Relaxed structures from a DFT study of RuCl(CO) adsorbed on Al-terminated RuAl(100) precovered with 5.6 I per nm²

They can include metastable forms and reference structures, such as a clean host or a free molecule. Learned potentials proposed many of the starting structures, and made any amorphous part.

A slab (Al48CClI6ORu37), relaxed in rev-vdW-DF2 with the first 48 atoms held:
94
Lattice="10.7907 0 0 -4.1503 9.9606 0 0 0 25" pbc="T T F"
Al 0 0 6
Al 4.15 0.83 6
Al 8.3 1.66 6
Al 1.66 2.49 6
Al 5.81 3.32 6
Al -0.83 4.15 6
Al 3.32 4.98 6
Al 7.471 5.81 6
Al 0.83 6.64 6
Al 4.98 7.471 6
Al -1.66 8.3 6
Al 2.49 9.131 6
Ru 2.075 0.415 7.496
Ru 6.225 1.245 7.496
Ru -0.415 2.075 7.496
Ru 3.735 2.905 7.496
Ru 7.886 3.735 7.496
Ru 1.245 4.565 7.496
Ru 5.395 5.395 7.496
Ru -1.245 6.225 7.496
Ru 2.905 7.056 7.496
Ru 7.055 7.886 7.496
Ru 0.415 8.716 7.496
Ru 4.565 9.546 7.496
Al 0 0 8.993
Al 4.15 0.83 8.993
Al 8.3 1.66 8.993
Al 1.66 2.49 8.993
Al 5.81 3.32 8.993
Al -0.83 4.15 8.993
Al 3.32 4.98 8.993
Al 7.471 5.81 8.993
Al 0.83 6.64 8.993
Al 4.98 7.471 8.993
Al -1.66 8.3 8.993
Al 2.49 9.131 8.993
Ru 2.075 0.415 10.489
Ru 6.225 1.245 10.489
Ru -0.415 2.075 10.489
Ru 3.735 2.905 10.489
Ru 7.886 3.735 10.489
Ru 1.245 4.565 10.489
Ru 5.395 5.395 10.489
Ru -1.245 6.225 10.489
Ru 2.905 7.056 10.489
Ru 7.055 7.886 10.489
Ru 0.415 8.716 10.489
Ru 4.565 9.546 10.489
Al 0.005 0.02 11.982
Al 4.145 0.834 12.016
Al 8.308 1.672 11.994
Al 1.681 2.477 11.983
Al 5.812 3.306 11.984
Al -0.869 4.173 11.997
Al 3.303 4.968 11.98
Al 7.474 5.806 12.009
Al 0.821 6.63 11.991
Al 5.015 7.447 11.971
Al -1.647 8.306 11.985
Al 2.472 9.147 11.965
Ru 2.058 0.409 13.542
Ru 6.244 1.254 13.524
Ru -0.395 2.123 13.506
Ru 3.737 2.925 13.536
Ru 1.208 4.532 13.504
Ru 5.376 5.35 13.513
Ru 2.938 7.07 13.458
Ru 7.087 7.917 13.509
Ru 0.42 8.701 13.517
Ru 4.566 9.51 13.464
Ru 7.849 3.73 13.573
Ru -1.255 6.25 13.562
Al 2.501 9.122 14.839
Al 10.749 0.045 14.887
Al 8.349 1.625 14.879
Al 3.254 5.008 14.88
Al 7.442 5.831 14.925
Al 0.87 6.621 14.875
Al 5.032 7.437 14.858
Al 4.152 0.82 14.953
Al 1.695 2.474 14.958
Al 5.779 3.267 14.994
Al -0.877 4.182 14.974
Al -1.621 8.331 14.966
O 2.398 9.235 16.767
C 1.489 9.959 17.128
I 9.424 0.631 17.243
I 2.201 6.087 17.225
Cl 5.522 3.079 17.272
I 6.104 6.705 17.26
Ru 4.232 0.999 17.401
I -1.415 4.526 17.508
I 1.909 2.428 17.668
I -1.348 8.695 17.659

A slab (Al48CClI6ORu37), relaxed in rev-vdW-DF2 with the first 48 atoms held:
94
Lattice="10.7907 0 0 -4.1503 9.9606 0 0 0 25" pbc="T T F"
Al 0 0 6
Al 4.15 0.83 6
Al 8.3 1.66 6
Al 1.66 2.49 6
Al 5.81 3.32 6
Al -0.83 4.15 6
Al 3.32 4.98 6
Al 7.471 5.81 6
Al 0.83 6.64 6
Al 4.98 7.471 6
Al -1.66 8.3 6
Al 2.49 9.131 6
Ru 2.075 0.415 7.496
Ru 6.225 1.245 7.496
Ru -0.415 2.075 7.496
Ru 3.735 2.905 7.496
Ru 7.886 3.735 7.496
Ru 1.245 4.565 7.496
Ru 5.395 5.395 7.496
Ru -1.245 6.225 7.496
Ru 2.905 7.056 7.496
Ru 7.055 7.886 7.496
Ru 0.415 8.716 7.496
Ru 4.565 9.546 7.496
Al 0 0 8.993
Al 4.15 0.83 8.993
Al 8.3 1.66 8.993
Al 1.66 2.49 8.993
Al 5.81 3.32 8.993
Al -0.83 4.15 8.993
Al 3.32 4.98 8.993
Al 7.471 5.81 8.993
Al 0.83 6.64 8.993
Al 4.98 7.471 8.993
Al -1.66 8.3 8.993
Al 2.49 9.131 8.993
Ru 2.075 0.415 10.489
Ru 6.225 1.245 10.489
Ru -0.415 2.075 10.489
Ru 3.735 2.905 10.489
Ru 7.886 3.735 10.489
Ru 1.245 4.565 10.489
Ru 5.395 5.395 10.489
Ru -1.245 6.225 10.489
Ru 2.905 7.056 10.489
Ru 7.055 7.886 10.489
Ru 0.415 8.716 10.489
Ru 4.565 9.546 10.489
Al 4.151 0.83 11.986
Al 8.293 1.627 11.977
Al 1.648 2.473 11.968
Al 5.776 3.337 11.986
Al -0.845 4.167 11.97
Al 3.327 4.996 11.994
Al 7.462 5.812 11.998
Al 0.85 6.647 11.992
Al 5.007 7.473 12.009
Al -1.648 8.308 11.984
Al 2.503 9.131 11.986
Al 6.639 9.942 11.994
Ru 2.094 0.404 13.52
Ru 6.223 1.255 13.491
Ru -0.454 2.095 13.459
Ru 3.678 2.922 13.501
Ru 7.852 3.701 13.475
Ru 1.222 4.53 13.502
Ru -1.219 6.25 13.501
Ru 2.934 7.071 13.517
Ru 7.105 7.867 13.538
Ru 0.438 8.722 13.539
Ru 5.394 5.397 13.599
Ru 4.576 9.528 13.553
Al 0.021 0.003 14.858
Al 4.165 0.867 14.901
Al 1.594 2.433 14.875
Al 5.753 3.3 14.899
Al -0.892 4.179 14.859
Al 3.282 5.014 14.91
Al 7.512 5.783 14.909
Al 0.872 6.62 14.893
Al 2.506 9.153 14.917
Al 8.281 1.67 14.964
Al 5.044 7.493 14.996
Al -1.62 8.311 14.977
Ru 8.975 0.177 16.748
Cl 2.599 9.191 17.138
I 8.609 4.725 17.239
I 4.844 2.379 17.295
I 1.99 5.506 17.273
I 0.592 1.452 17.372
I -1.004 8.456 17.5
I 5.642 7.471 17.594
C 8.51 1.225 18.202
O 8.188 1.851 19.125
